Relaxed surfaces of PrOs2 (P63/mmc)

Miller indices refer to the conventional cell with roughly a = 5.3 Å, c = 9.2 Å. A slab's termination, or an adsorbate's site, needn't be the most stable one. Unless it was free, the lattice is the bulk crystal's, which may come from another functional.

A (10-12) slab (24 Os and 12 Pr atoms), relaxed in RPBE with the first 14 atoms held:
36
Lattice="5.4107 0 0 0 13.1632 0 0 0 25.1872" pbc="T T F"
Pr 0 2.464 10.826
Pr 2.705 0.511 11.07
Os 1.373 10.795 11.505
Os 4.037 10.795 11.505
Pr 0 7.933 11.923
Os 2.705 3.649 12.062
Os 2.705 6.401 12.594
Os 0 12.982 12.594
Os 2.705 9.153 13.125
Pr 0 4.868 13.264
Os 1.373 2.006 13.682
Os 4.037 2.006 13.682
Pr 2.705 12.291 14.117
Pr 0 10.338 14.361
Pr 0 3.987 7.742
Os 1.429 1.166 8.419
Os 3.982 1.166 8.419
Pr 2.705 11.454 8.385
Os 0 7.045 9.105
Os 2.705 3.327 9.328
Os 0 9.912 9.543
Pr 2.705 8.207 9.667
Os 0 12.556 9.688
Os 1.415 5.395 10.33
Os 3.996 5.395 10.33
Os 1.415 7.407 14.857
Os 3.996 7.407 14.857
Os 0 0.245 15.499
Pr 2.705 4.595 15.52
Os 0 2.889 15.644
Os 2.705 9.475 15.859
Os 0 5.756 16.082
Pr 2.705 1.348 16.803
Os 1.429 11.636 16.769
Os 3.982 11.636 16.769
Pr 0 8.815 17.445

A (10-12) slab (24 Os and 12 Pr atoms), relaxed in RPBE with the first 19 atoms held:
36
Lattice="5.4107 0 0 0 13.1632 0 0 0 25.1872" pbc="T T F"
Pr 0 3.987 6.492
Pr 2.705 11.454 7.135
Os 1.429 1.166 7.169
Os 3.982 1.166 7.169
Os 0 7.045 7.855
Os 2.705 3.327 8.078
Os 0 9.912 8.293
Pr 2.705 8.207 8.417
Os 0 12.556 8.438
Os 1.415 5.395 9.08
Os 3.996 5.395 9.08
Pr 0 2.464 9.576
Pr 2.705 0.511 9.82
Os 1.373 10.795 10.255
Os 4.037 10.795 10.255
Pr 0 7.933 10.673
Os 2.705 3.649 10.812
Os 2.705 6.401 11.344
Os 0 12.982 11.344
Os 2.705 9.168 11.754
Pr 0 4.823 11.949
Os 1.42 1.99 12.465
Os 3.991 1.99 12.465
Pr 2.705 12.287 12.815
Pr 0 10.215 13.067
Os 1.416 7.369 13.55
Os 3.995 7.369 13.55
Os 0 0.192 14.217
Pr 2.705 4.571 14.288
Os 0 2.825 14.387
Os 2.705 9.415 14.551
Os 0 5.728 14.783
Os 1.423 11.567 15.458
Os 3.988 11.567 15.458
Pr 2.705 1.265 15.565
Pr 0 8.741 16.156

A (10-12) slab with N added as an adsorbate (1 N, 48 Os and 24 Pr atoms), relaxed in RPBE with the first 38 atoms held:
73
Lattice="10.8213 0 0 0 13.1632 0 0 0 25.1872" pbc="T T F"
Pr 0 3.987 6.492
Pr 5.411 3.987 6.492
Pr 2.705 11.454 7.135
Pr 8.116 11.454 7.135
Os 1.429 1.166 7.169
Os 3.982 1.166 7.169
Os 6.839 1.166 7.169
Os 9.393 1.166 7.169
Os 0 7.045 7.855
Os 5.411 7.045 7.855
Os 2.705 3.327 8.078
Os 8.116 3.327 8.078
Os 0 9.912 8.293
Os 5.411 9.912 8.293
Pr 2.705 8.207 8.417
Pr 8.116 8.207 8.417
Os 0 12.556 8.438
Os 5.411 12.556 8.438
Os 1.415 5.395 9.08
Os 3.996 5.395 9.08
Os 6.826 5.395 9.08
Os 9.406 5.395 9.08
Pr 0 2.464 9.576
Pr 5.411 2.464 9.576
Pr 2.705 0.511 9.82
Pr 8.116 0.511 9.82
Os 1.373 10.795 10.255
Os 4.037 10.795 10.255
Os 6.784 10.795 10.255
Os 9.448 10.795 10.255
Pr 0 7.933 10.673
Pr 5.411 7.933 10.673
Os 2.705 3.649 10.812
Os 8.116 3.649 10.812
Os 2.705 6.401 11.344
Os 8.116 6.401 11.344
Os 0 12.982 11.344
Os 5.411 12.982 11.344
Os 2.713 9.155 11.748
Os 8.108 9.155 11.748
Pr 5.411 4.837 11.933
Pr 0 4.82 11.982
Os 1.402 1.918 12.486
Os 9.419 1.918 12.486
Os 3.982 2.015 12.458
Os 6.84 2.015 12.458
Pr 2.724 12.275 12.818
Pr 8.098 12.275 12.818
Pr 0 10.244 13.059
Pr 5.411 10.197 13.078
Os 4.048 7.334 13.58
Os 6.773 7.334 13.58
Os 1.476 7.477 13.559
Os 9.346 7.477 13.559
Os 5.411 0.246 14.06
Pr 2.619 4.599 14.197
Pr 8.202 4.599 14.197
Os 0 0.002 14.383
Os 5.411 3.044 14.396
Os 0 2.539 14.472
Os 2.693 9.466 14.555
Os 8.128 9.466 14.555
Os 5.411 5.608 14.834
Os 0 6.126 14.949
N 0 4.263 15.317
Os 1.602 11.545 15.49
Os 9.22 11.545 15.49
Os 4.142 11.621 15.541
Os 6.679 11.621 15.541
Pr 2.977 1.294 15.567
Pr 7.844 1.294 15.567
Pr 5.411 8.723 16.156
Pr 0 8.951 16.272

A (10-12) slab with N added as an adsorbate (1 N, 48 Os and 24 Pr atoms), relaxed in RPBE with the first 38 atoms held:
73
Lattice="10.8213 0 0 0 13.1632 0 0 0 25.1872" pbc="T T F"
Pr 0 3.987 6.492
Pr 5.411 3.987 6.492
Pr 2.705 11.454 7.135
Pr 8.116 11.454 7.135
Os 1.429 1.166 7.169
Os 3.982 1.166 7.169
Os 6.839 1.166 7.169
Os 9.393 1.166 7.169
Os 0 7.045 7.855
Os 5.411 7.045 7.855
Os 2.705 3.327 8.078
Os 8.116 3.327 8.078
Os 0 9.912 8.293
Os 5.411 9.912 8.293
Pr 2.705 8.207 8.417
Pr 8.116 8.207 8.417
Os 0 12.556 8.438
Os 5.411 12.556 8.438
Os 1.415 5.395 9.08
Os 3.996 5.395 9.08
Os 6.826 5.395 9.08
Os 9.406 5.395 9.08
Pr 0 2.464 9.576
Pr 5.411 2.464 9.576
Pr 2.705 0.511 9.82
Pr 8.116 0.511 9.82
Os 1.373 10.795 10.255
Os 4.037 10.795 10.255
Os 6.784 10.795 10.255
Os 9.448 10.795 10.255
Pr 0 7.933 10.673
Pr 5.411 7.933 10.673
Os 2.705 3.649 10.812
Os 8.116 3.649 10.812
Os 2.705 6.401 11.344
Os 8.116 6.401 11.344
Os 0 12.982 11.344
Os 5.411 12.982 11.344
Os 2.698 9.171 11.762
Os 8.123 9.171 11.762
Pr 0 4.806 11.946
Pr 5.411 4.836 11.945
Os 1.438 1.98 12.452
Os 3.997 1.996 12.464
Os 6.824 1.996 12.464
Os 9.383 1.98 12.452
Pr 2.714 12.282 12.822
Pr 8.107 12.282 12.822
Pr 0 10.24 13.095
Pr 5.411 10.211 13.083
Os 1.432 7.395 13.532
Os 9.39 7.395 13.532
Os 4.003 7.364 13.56
Os 6.818 7.364 13.56
Os 5.411 0.234 14.125
Os 0 0.165 14.223
Pr 2.68 4.57 14.292
Pr 8.141 4.57 14.292
Os 0 2.679 14.384
Os 5.411 2.963 14.373
Os 2.624 9.44 14.562
Os 8.197 9.44 14.562
Os 0 5.731 14.742
Os 5.411 5.711 14.792
Os 4.055 11.611 15.488
Os 6.766 11.611 15.488
Pr 2.821 1.23 15.56
Pr 8 1.23 15.56
Os 1.427 11.455 15.615
Os 9.395 11.455 15.615
Pr 5.411 8.746 16.13
Pr 0 8.548 16.245
N 0 10.935 16.802

A (10-12) slab with O added as an adsorbate (1 O, 48 Os and 24 Pr atoms), relaxed in RPBE with the first 38 atoms held:
73
Lattice="10.8213 0 0 0 13.1632 0 0 0 25.1872" pbc="T T F"
Pr 0 3.987 6.492
Pr 5.411 3.987 6.492
Pr 2.705 11.454 7.135
Pr 8.116 11.454 7.135
Os 1.429 1.166 7.169
Os 3.982 1.166 7.169
Os 6.839 1.166 7.169
Os 9.393 1.166 7.169
Os 0 7.045 7.855
Os 5.411 7.045 7.855
Os 2.705 3.327 8.078
Os 8.116 3.327 8.078
Os 0 9.912 8.293
Os 5.411 9.912 8.293
Pr 2.705 8.207 8.417
Pr 8.116 8.207 8.417
Os 0 12.556 8.438
Os 5.411 12.556 8.438
Os 1.415 5.395 9.08
Os 3.996 5.395 9.08
Os 6.826 5.395 9.08
Os 9.406 5.395 9.08
Pr 0 2.464 9.576
Pr 5.411 2.464 9.576
Pr 2.705 0.511 9.82
Pr 8.116 0.511 9.82
Os 1.373 10.795 10.255
Os 4.037 10.795 10.255
Os 6.784 10.795 10.255
Os 9.448 10.795 10.255
Pr 0 7.933 10.673
Pr 5.411 7.933 10.673
Os 2.705 3.649 10.812
Os 8.116 3.649 10.812
Os 2.705 6.401 11.344
Os 8.116 6.401 11.344
Os 0 12.982 11.344
Os 5.411 12.982 11.344
Os 2.707 9.153 11.747
Os 8.105 9.168 11.748
Pr 5.409 4.833 11.924
Pr 10.807 4.823 11.969
Os 3.877 2.035 12.446
Os 1.298 1.867 12.525
Os 6.715 1.971 12.473
Os 9.309 2.019 12.475
Pr 2.696 12.267 12.819
Pr 8.09 12.294 12.822
Pr 5.396 10.196 13.075
Pr 10.809 10.246 13.055
Os 9.33 7.437 13.538
Os 3.996 7.344 13.56
Os 6.747 7.333 13.571
Os 1.413 7.427 13.577
Os 5.332 0.229 14.068
Pr 2.624 4.573 14.135
Pr 8.125 4.565 14.229
Os 10.79 0.058 14.399
Os 5.368 3.041 14.406
Os 10.745 2.551 14.484
Os 2.652 9.436 14.548
Os 8.127 9.437 14.538
Os 5.363 5.637 14.815
Os 10.739 6.009 14.908
Os 1.531 11.542 15.479
Os 9.186 11.532 15.467
Os 4.078 11.586 15.537
Os 6.633 11.606 15.521
Pr 2.933 1.283 15.585
Pr 7.732 1.271 15.59
O 10.275 4.193 15.615
Pr 5.378 8.719 16.154
Pr 10.785 8.88 16.217

A (10-12) slab with O added as an adsorbate (1 O, 48 Os and 24 Pr atoms), relaxed in RPBE with the first 38 atoms held:
73
Lattice="10.8213 0 0 0 13.1632 0 0 0 25.1872" pbc="T T F"
Pr 0 3.987 6.492
Pr 5.411 3.987 6.492
Pr 2.705 11.454 7.135
Pr 8.116 11.454 7.135
Os 1.429 1.166 7.169
Os 3.982 1.166 7.169
Os 6.839 1.166 7.169
Os 9.393 1.166 7.169
Os 0 7.045 7.855
Os 5.411 7.045 7.855
Os 2.705 3.327 8.078
Os 8.116 3.327 8.078
Os 0 9.912 8.293
Os 5.411 9.912 8.293
Pr 2.705 8.207 8.417
Pr 8.116 8.207 8.417
Os 0 12.556 8.438
Os 5.411 12.556 8.438
Os 1.415 5.395 9.08
Os 3.996 5.395 9.08
Os 6.826 5.395 9.08
Os 9.406 5.395 9.08
Pr 0 2.464 9.576
Pr 5.411 2.464 9.576
Pr 2.705 0.511 9.82
Pr 8.116 0.511 9.82
Os 1.373 10.795 10.255
Os 4.037 10.795 10.255
Os 6.784 10.795 10.255
Os 9.448 10.795 10.255
Pr 0 7.933 10.673
Pr 5.411 7.933 10.673
Os 2.705 3.649 10.812
Os 8.116 3.649 10.812
Os 2.705 6.401 11.344
Os 8.116 6.401 11.344
Os 0 12.982 11.344
Os 5.411 12.982 11.344
Os 8.114 9.176 11.743
Os 2.708 9.18 11.752
Pr 0.028 4.793 11.99
Pr 5.407 4.804 11.962
Os 9.43 1.935 12.44
Os 1.498 2.03 12.439
Os 4.055 1.93 12.498
Os 6.878 1.979 12.481
Pr 2.718 12.306 12.849
Pr 8.116 12.274 12.816
Pr 5.417 10.22 13.049
Pr 0.019 10.227 13.079
Os 1.474 7.366 13.535
Os 4.049 7.364 13.543
Os 6.87 7.373 13.523
Os 9.435 7.399 13.56
Os 0.035 0.223 14.142
Pr 8.167 4.519 14.148
Pr 2.77 4.537 14.339
Os 5.434 0.083 14.391
Os 5.451 2.664 14.421
Os 0.115 2.685 14.514
Os 2.766 9.396 14.539
Os 8.088 9.427 14.543
Os 5.475 5.772 14.797
Os 0.001 5.86 14.799
Os 3.912 11.475 15.45
Os 7.016 11.516 15.456
Os 1.336 11.572 15.541
Os 9.575 11.614 15.53
Pr 8.254 1.248 15.594
Pr 2.651 1.229 15.789
O 1.468 3.291 15.875
Pr 0.041 8.754 16.162
Pr 5.472 8.751 16.163

A (10-12) slab with O added as an adsorbate (1 O, 48 Os and 24 Pr atoms), relaxed in RPBE with the first 38 atoms held:
73
Lattice="10.8213 0 0 0 13.1632 0 0 0 25.1872" pbc="T T F"
Pr 0 3.987 6.492
Pr 5.411 3.987 6.492
Pr 2.705 11.454 7.135
Pr 8.116 11.454 7.135
Os 1.429 1.166 7.169
Os 3.982 1.166 7.169
Os 6.839 1.166 7.169
Os 9.393 1.166 7.169
Os 0 7.045 7.855
Os 5.411 7.045 7.855
Os 2.705 3.327 8.078
Os 8.116 3.327 8.078
Os 0 9.912 8.293
Os 5.411 9.912 8.293
Pr 2.705 8.207 8.417
Pr 8.116 8.207 8.417
Os 0 12.556 8.438
Os 5.411 12.556 8.438
Os 1.415 5.395 9.08
Os 3.996 5.395 9.08
Os 6.826 5.395 9.08
Os 9.406 5.395 9.08
Pr 0 2.464 9.576
Pr 5.411 2.464 9.576
Pr 2.705 0.511 9.82
Pr 8.116 0.511 9.82
Os 1.373 10.795 10.255
Os 4.037 10.795 10.255
Os 6.784 10.795 10.255
Os 9.448 10.795 10.255
Pr 0 7.933 10.673
Pr 5.411 7.933 10.673
Os 2.705 3.649 10.812
Os 8.116 3.649 10.812
Os 2.705 6.401 11.344
Os 8.116 6.401 11.344
Os 0 12.982 11.344
Os 5.411 12.982 11.344
Os 2.712 9.158 11.744
Os 8.11 9.158 11.744
Pr 5.411 4.833 11.93
Pr 0 4.821 11.966
Os 1.407 1.938 12.498
Os 9.414 1.938 12.498
Os 3.987 2.014 12.461
Os 6.834 2.014 12.461
Pr 2.718 12.279 12.817
Pr 8.103 12.279 12.817
Pr 5.411 10.192 13.075
Pr 0 10.251 13.052
Os 4.041 7.329 13.57
Os 6.781 7.329 13.57
Os 1.463 7.454 13.55
Os 9.358 7.454 13.55
Os 5.411 0.237 14.054
Pr 2.63 4.582 14.221
Pr 8.191 4.582 14.221
Os 0 0.044 14.386
Os 5.411 3.052 14.401
Os 0 2.534 14.468
Os 2.68 9.446 14.546
Os 8.141 9.446 14.546
Os 5.411 5.623 14.826
Os 0 6.077 14.915
Os 1.588 11.541 15.47
Os 9.234 11.541 15.47
Os 4.138 11.603 15.526
Os 6.684 11.603 15.526
Pr 3.013 1.275 15.578
Pr 7.809 1.275 15.578
O 0 4.223 15.601
Pr 5.411 8.716 16.152
Pr 0 8.908 16.228

A (10-12) slab (48 Os and 24 Pr atoms), relaxed in RPBE with the first 38 atoms held:
72
Lattice="10.8213 0 0 0 13.1632 0 0 0 25.1872" pbc="T T F"
Pr 0 3.987 6.492
Pr 5.411 3.987 6.492
Pr 2.705 11.454 7.135
Pr 8.116 11.454 7.135
Os 1.429 1.166 7.169
Os 3.982 1.166 7.169
Os 6.839 1.166 7.169
Os 9.393 1.166 7.169
Os 0 7.045 7.855
Os 5.411 7.045 7.855
Os 2.705 3.327 8.078
Os 8.116 3.327 8.078
Os 0 9.912 8.293
Os 5.411 9.912 8.293
Pr 2.705 8.207 8.417
Pr 8.116 8.207 8.417
Os 0 12.556 8.438
Os 5.411 12.556 8.438
Os 1.415 5.395 9.08
Os 3.996 5.395 9.08
Os 6.826 5.395 9.08
Os 9.406 5.395 9.08
Pr 0 2.464 9.576
Pr 5.411 2.464 9.576
Pr 2.705 0.511 9.82
Pr 8.116 0.511 9.82
Os 1.373 10.795 10.255
Os 4.037 10.795 10.255
Os 6.784 10.795 10.255
Os 9.448 10.795 10.255
Pr 0 7.933 10.673
Pr 5.411 7.933 10.673
Os 2.705 3.649 10.812
Os 8.116 3.649 10.812
Os 2.705 6.401 11.344
Os 8.116 6.401 11.344
Os 0 12.982 11.344
Os 5.411 12.982 11.344
Os 2.702 9.166 11.753
Os 8.118 9.166 11.754
Pr 5.41 4.84 11.939
Pr -0.001 4.807 11.969
Os 1.412 1.953 12.482
Os 3.981 2.014 12.461
Os 6.808 2.004 12.468
Os 9.377 1.974 12.479
Pr 2.711 12.284 12.819
Pr 8.106 12.288 12.82
Pr 5.409 10.204 13.081
Pr 10.819 10.244 13.054
Os 1.439 7.402 13.535
Os 9.376 7.402 13.534
Os 4.017 7.351 13.566
Os 6.797 7.351 13.568
Os 5.402 0.246 14.078
Pr 2.656 4.567 14.259
Pr 8.157 4.571 14.263
Os 10.815 0.081 14.38
Os 10.813 2.608 14.41
Os 5.409 3.04 14.391
Os 2.659 9.429 14.545
Os 8.157 9.431 14.547
Os 5.405 5.683 14.814
Os 10.818 5.856 14.8
Os 1.564 11.534 15.458
Os 9.243 11.534 15.456
Os 4.118 11.608 15.522
Os 6.691 11.614 15.516
Pr 2.946 1.283 15.581
Pr 7.857 1.287 15.583
Pr 5.403 8.724 16.152
Pr 10.816 8.796 16.167
